Relaxed structures: KLiCdS2

In KLiCdS2, every S atom was replaced by O, Se or Te. Each began in the structure of KLiCdS2, and the atoms and the lattice relaxed within its symmetry.

KLiCdS2 (P3m1), relaxed in PBEsol (VASP):
{"group": "P3m1", "cell": {"a": 4.159, "c": 7.583}, "sites": [["Cd", "1c", "2/3", "1/3", 0.5916], ["K", "1a", 0, 0, 0.9992], ["Li", "1b", "1/3", "2/3", 0.338], ["S", "1b", "1/3", "2/3", 0.7124], ["S", "1c", "2/3", "1/3", 0.264]]}

KLiCdS2 (P3m1), relaxed in TM (VASP):
{"group": "P3m1", "cell": {"a": 4.172, "c": 7.571}, "sites": [["Cd", "1c", "2/3", "1/3", 0.5888], ["K", "1a", 0, 0, 0.9956], ["Li", "1b", "1/3", "2/3", 0.349], ["S", "1b", "1/3", "2/3", 0.7108], ["S", "1c", "2/3", "1/3", 0.2611]]}

KLiCdO2 (P3m1), relaxed in r2SCAN (VASP):
{"group": "P3m1", "cell": {"a": 3.492, "c": 6.905}, "sites": [["Cd", "1c", "2/3", "1/3", 0.5942], ["K", "1a", 0, 0, 0.9957], ["Li", "1b", "1/3", "2/3", 0.3058], ["O", "1b", "1/3", "2/3", 0.7324], ["O", "1c", "2/3", "1/3", 0.2771]]}

KLiCdO2 (P3m1), relaxed in PBEsol (VASP):
{"group": "P3m1", "cell": {"a": 3.488, "c": 6.848}, "sites": [["Cd", "1c", "2/3", "1/3", 0.5938], ["K", "1a", 0, 0, 0.9954], ["Li", "1b", "1/3", "2/3", 0.3083], ["O", "1b", "1/3", "2/3", 0.7322], ["O", "1c", "2/3", "1/3", 0.2755]]}

KLiCdO2 (P3m1), relaxed in TM (VASP):
{"group": "P3m1", "cell": {"a": 3.475, "c": 6.929}, "sites": [["Cd", "1c", "2/3", "1/3", 0.5925], ["K", "1a", 0, 0, 0.9943], ["Li", "1b", "1/3", "2/3", 0.3069], ["O", "1b", "1/3", "2/3", 0.736], ["O", "1c", "2/3", "1/3", 0.2755]]}

KLiCdSe2 (P3m1), relaxed in PBEsol (VASP):
{"group": "P3m1", "cell": {"a": 4.341, "c": 7.856}, "sites": [["Cd", "1c", "2/3", "1/3", 0.5899], ["K", "1a", 0, 0, 0.9993], ["Li", "1b", "1/3", "2/3", 0.3422], ["Se", "1b", "1/3", "2/3", 0.7138], ["Se", "1c", "2/3", "1/3", 0.2599]]}

KLiCdTe2 (P3m1), relaxed in PBEsol (VASP):
{"group": "P3m1", "cell": {"a": 4.64, "c": 8.343}, "sites": [["Cd", "1c", "2/3", "1/3", 0.5879], ["K", "1a", 0, 0, 0.9995], ["Li", "1b", "1/3", "2/3", 0.3479], ["Te", "1b", "1/3", "2/3", 0.7138], ["Te", "1c", "2/3", "1/3", 0.2562]]}

KLiCdTe2 (P3m1), relaxed in TM (VASP):
{"group": "P3m1", "cell": {"a": 4.644, "c": 8.293}, "sites": [["Cd", "1c", "2/3", "1/3", 0.5891], ["K", "1a", 0, 0, 0.9974], ["Li", "1b", "1/3", "2/3", 0.3467], ["Te", "1b", "1/3", "2/3", 0.7167], ["Te", "1c", "2/3", "1/3", 0.2554]]}

KLiCdSe2 (P3m1), held on the lattice of KLiCdS2, relaxed in r2SCAN (VASP):
{"group": "P3m1", "cell": {"a": 4.195, "c": 7.646}, "sites": [["Cd", "1c", "2/3", "1/3", 0.5897], ["K", "1a", 0, 0, 0.9959], ["Li", "1b", "1/3", "2/3", 0.3409], ["Se", "1b", "1/3", "2/3", 0.7237], ["Se", "1c", "2/3", "1/3", 0.255]]}

KLiCdSe2 (P3m1), held on the lattice of KLiCdS2, relaxed in PBEsol (VASP):
{"group": "P3m1", "cell": {"a": 4.159, "c": 7.583}, "sites": [["Cd", "1c", "2/3", "1/3", 0.589], ["K", "1a", 0, 0, 0.9959], ["Li", "1b", "1/3", "2/3", 0.3422], ["Se", "1b", "1/3", "2/3", 0.7249], ["Se", "1c", "2/3", "1/3", 0.2532]]}

KLiCdSe2 (P3m1), held on the lattice of KLiCdS2, relaxed in TM (VASP):
{"group": "P3m1", "cell": {"a": 4.165, "c": 7.582}, "sites": [["Cd", "1c", "2/3", "1/3", 0.59], ["K", "1a", 0, 0, 0.9954], ["Li", "1b", "1/3", "2/3", 0.3388], ["Se", "1b", "1/3", "2/3", 0.7274], ["Se", "1c", "2/3", "1/3", 0.2536]]}
